Relaxed structures: Fm-3m Ag(100) on P4/nmm CaHI(001)

2 cells of Ag(100) on 1 of CaHI(001), with [010] along [100]; the film is strained by −1.7% and −1.7% in the plane and +2.4% along its normal. The learned potential PET-MAD placed the film on the substrate, for up to three pairs of terminations. DFT then relaxed up to 6 Å on each side of the interface, with the rest of the substrate held and the rest of the film rigid, and the same atoms of each slab alone.

The interface (12 Ag, 6 Ca, 6 H and 6 I atoms), relaxed in r2SCAN+rVV10:
30
Lattice="4.0116 0 0 0 4.0116 0 0 0 50.4" pbc="T T F"
I 2.009 4.011 6.937
Ca 0.002 2.004 8.529
H 0.002 0 9.742
H 2.004 2.005 9.742
Ca 2.006 0 10.954
I 0 2.006 12.526
I 2.006 0 15.711
Ca 0 2.006 17.283
H 0 0 18.497
H 2.006 2.006 18.497
Ca 2.006 0 19.712
I 0 2.006 21.284
I 2.006 0 24.469
Ca 4.01 2.007 26.025
H 4.01 0.003 27.23
H 2.003 2.007 27.23
Ca 2.004 0.002 28.421
I 4.008 2.01 29.99
Ag 1.824 0.23 33.113
Ag 3.827 2.239 33.094
Ag 3.828 0.232 35.162
Ag 1.822 2.237 35.161
Ag 1.821 0.233 37.243
Ag 3.828 2.238 37.234
Ag 3.827 0.233 39.32
Ag 1.822 2.239 39.32
Ag 1.818 0.23 41.417
Ag 3.824 2.236 41.417
Ag 3.823 0.231 43.477
Ag 1.817 2.237 43.477

The slab of P4/nmm CaHI(001) alone (6 Ca, 6 H and 6 I atoms), relaxed in r2SCAN+rVV10:
18
Lattice="4.0116 0 0 0 4.0116 0 0 0 38.4" pbc="T T F"
I 2.009 4.011 7.648
Ca 0.002 2.004 9.24
H 0.002 0 10.453
H 2.004 2.005 10.453
Ca 2.006 0 11.665
I 0 2.006 13.237
I 2.006 0 16.422
Ca 0 2.006 17.994
H 0 0 19.208
H 2.006 2.006 19.208
Ca 2.006 0 20.423
I 0 2.006 21.994
I 2.006 0 25.18
Ca 4.009 2.007 26.741
H 2.004 2.007 27.956
H 0.002 4.011 27.957
Ca 2.006 4.009 29.166
I 0.002 2.001 30.752

The strained slab of Fm-3m Ag(100) alone (12 Ag atoms), relaxed in r2SCAN+rVV10:
12
Lattice="4.0116 0 0 0 4.0116 0 0 0 24" pbc="T T F"
Ag 1.812 0.243 6.798
Ag 3.818 2.249 6.798
Ag 3.818 0.243 8.858
Ag 1.812 2.248 8.858
Ag 1.814 0.243 10.955
Ag 3.82 2.249 10.955
Ag 3.821 0.244 13.045
Ag 1.815 2.249 13.045
Ag 1.811 0.241 15.143
Ag 3.817 2.246 15.143
Ag 3.817 0.242 17.202
Ag 1.811 2.247 17.202
